Relaxed point defects in Cr3SnSbTe2C6 (P3m1)

Each is one defect in a periodic cell, named by the atoms that it adds and removes. Nearby atoms may have rearranged, and its site needn't be the most stable one. Unless it was free, the lattice is the bulk crystal's, which may come from another functional.

One C vacancy (C41Cr21Sb7Sn7Te14, net moment 22.3 μB), relaxed in r2SCAN:
90
Lattice="0 0 -15.6775 8.461 7.3275 -15.6775 10.5763 -3.6637 15.6775" pbc="T T T"
C 7.148 4.919 -23.563
C 9.954 4.911 -23.574
C 5.75 4.953 -23.559
C 9.208 6.049 -23.578
C 7.851 6.135 -23.57
Te 4.136 2.388 -19.727
Te 10.479 6.055 -19.731
Cr 10.481 3.611 -18.452
Cr 6.25 3.608 -18.449
Sb 2.021 1.166 -16.98
Sb 8.366 4.829 -16.979
Sb 12.596 4.83 -16.982
Cr 6.249 3.607 -15.671
Cr 10.482 3.608 -15.672
Cr 14.71 3.608 -15.672
Sn 4.133 2.385 -14.306
Sn 8.366 2.389 -14.307
Sn 12.597 2.384 -14.306
Sn 10.482 6.051 -14.308
Cr 4.134 -0.056 -12.851
Cr 6.248 3.608 -12.855
Cr 10.483 3.609 -12.854
Cr 14.713 3.607 -12.854
Cr 18.943 3.606 -12.854
Te 2.017 1.158 -11.673
Te 6.251 1.166 -11.682
Te 10.481 1.167 -11.681
Te 8.365 4.827 -11.686
Te 12.598 4.829 -11.681
C 7.912 -1.18 -7.882
C 3.505 -1.065 -7.887
C 4.973 -1.107 -7.885
C 7.177 0.04 -7.88
C 10.013 0.036 -7.879
C 5.741 0.068 -7.879
C 11.418 0.064 -7.876
C 14.232 0.108 -7.873
C 2.795 0.212 -7.884
C 3.619 1.327 -7.876
C 5.04 1.29 -7.876
C 7.872 1.26 -7.881
C 9.286 1.253 -7.88
C 12.109 1.301 -7.879
C 13.519 1.325 -7.876
C 5.749 2.506 -7.876
C 7.157 2.481 -7.881
C 9.981 2.478 -7.882
C 11.392 2.517 -7.883
C 14.219 2.544 -7.879
C 15.633 2.526 -7.882
C 2.973 2.575 -7.872
C 5.059 3.74 -7.875
C 7.855 3.699 -7.886
C 9.26 3.684 -7.888
C 16.346 3.745 -7.884
C 17.767 3.718 -7.889
C 12.084 3.761 -7.883
C 13.499 3.763 -7.881
C 11.36 4.974 -7.891
C 14.179 4.993 -7.884
Te 6.252 -1.276 -4.048
Te 10.481 -1.276 -4.046
Te 8.366 2.387 -4.048
Te 12.597 2.388 -4.048
Te 16.828 2.387 -4.048
Cr 4.134 -0.055 -2.775
Cr 8.366 -0.055 -2.771
Cr 12.597 -0.055 -2.772
Cr 14.713 3.609 -2.772
Cr 18.942 3.609 -2.773
Sb 8.366 -2.498 -1.3
Sb 6.25 1.165 -1.302
Sb 10.481 1.166 -1.302
Sb 14.711 1.166 -1.301
Cr 4.136 -0.056 0.005
Cr 8.366 -0.055 0.007
Cr 12.596 -0.056 0.006
Cr 18.943 3.608 0.005
Sn 6.25 -1.277 1.371
Sn 10.48 -1.278 1.371
Sn 16.828 2.387 1.368
Cr 8.366 -0.055 2.824
Cr 12.595 -0.061 2.829
Te 8.367 -2.498 3.994
Te 14.71 1.165 3.997
C 10.127 -2.45 7.791
C 7.155 -2.362 7.795
C 11.591 -2.422 7.794
C 9.359 -1.209 7.794
C 12.149 -1.153 7.803
